Crystal record: K2ZnSnSe4 (I-42m)

This crystal was built from Tl2ZnSnSe4 (I-42m; itself a constructed crystal) by replacing Tl by K.

Method
The geometry is from PBEsol (VASP, 450 eV cutoff) under symmetry constraints. Values from the hybrid HSE06 (VASP), the machine-learned potential SevenNet-0 and r2SCAN (GPAW) follow a separate relaxation.

Computing times, on virtual CPUs of a shared Intel Xeon server
Method | k-points | One run
PBEsol (VASP) | 5×5×5 | not given
r2SCAN (GPAW) | 5×5×5 | 6.6 min on 4 CPUs
MS-PBEl (VASP) | 5×5×5 | not given
HSE06 (VASP) | 3×3×3 | not given
SevenNet-0 | n/a | under 1 s on 1 CPU
One run is the wall time to compute the 8-atom cell from scratch, at fixed geometry with those k-points, plus any analysis of its bands, orbitals and charges, which differs between methods. Semilocal runs correct the energies, forces and stresses of HSE06 (VASP) for a coarse k-mesh, and a single run's time leaves them out.

The HSE06 k-mesh is coarse, which can put its gap about 0.1 eV off.

Structure
data_K2ZnSnSe4
_symmetry_space_group_name_H-M 'I-42m'
_symmetry_Int_Tables_number 121
_cell_length_a 7.988
_cell_length_b 7.988
_cell_length_c 6.657
_cell_angle_alpha 90
_cell_angle_beta 90
_cell_angle_gamma 90
loop_
_atom_site_label
_atom_site_fract_x
_atom_site_fract_y
_atom_site_fract_z
Zn1 0 0 0
Se1 0.3312 0.3312 0.2552
Sn1 0 0 0.5
K1 0 0.5 0

Zn has 4 Se at 2.51 Å; Sn has 4 Se at 2.55 Å.

Properties
Property | PBEsol | HSE06 | SevenNet-0 | r2SCAN
Band gap (eV) | 1.68 | 2.80 | n/a | 2.21
Formation energy (eV/atom) | −0.820 | −0.952 | −0.864 | n/a
Volume per atom (Å³) | 26.55 | 28.04 | 28.87 | 27.44
Mean static permittivity | 10.2 | n/a | n/a | n/a
Bulk modulus (GPa) | 24 | n/a | 18 | 25
Harmonic-mean electron mass (m_e) | n/a | 0.270 | n/a | n/a
Harmonic-mean hole mass (m_e) | 0.77 | 0.80 | n/a | n/a

In PBEsol the gap is indirect; the valence edge is mainly Se p; the conduction edge is mainly Se p and Sn s.

Stability
At 0 K, PBEsol finds no imaginary vibration at the zone centre.